Relaxed crystal structures

MnIrO3 (R-3), relaxed in r2SCAN+U:
{"group": "R-3", "cell": {"a": 5.262, "c": 13.84}, "sites": [["Mn", "6c", 0, 0, 0.3634], ["Ir", "6c", 0, 0, 0.1581], ["O", "18f", 0.312, 0.0138, 0.2466]]}

MnRuO3 (R-3), relaxed in r2SCAN+U:
{"group": "R-3", "cell": {"a": 5.16, "c": 14.16}, "sites": [["Mn", "6c", 0, 0, 0.3599], ["Ru", "6c", 0, 0, 0.1575], ["O", "18f", 0.313, 0.013, 0.2463]]}
